Relaxed structures: Cu2Al3 with Co on 2 of 8 Cu sites

The cell and atoms relaxed within their starting symmetry. The learned potential PET-MAD chose the sites of any additives.

The crystal (Al6CoCu3), relaxed in r2SCAN:
{"group": "Pm", "cell": {"a": 4.896, "b": 4.08, "c": 7.101, "beta": 90.17}, "sites": [["Al", "1a", 0.3608, 0, 0.671], ["Al", "1a", 0.6497, 0, 0.3478], ["Al", "1a", 0.9686, 0, 0.9911], ["Al", "1b", 0.3619, 0.5, 0.1629], ["Al", "1b", 0.6555, 0.5, 0.8194], ["Al", "1b", 0.9785, 0.5, 0.5083], ["Co", "1a", 0.8613, 0, 0.6652], ["Cu", "1a", 0.1496, 0, 0.3298], ["Cu", "1b", 0.1562, 0.5, 0.8363], ["Cu", "1b", 0.8578, 0.5, 0.1682]]}
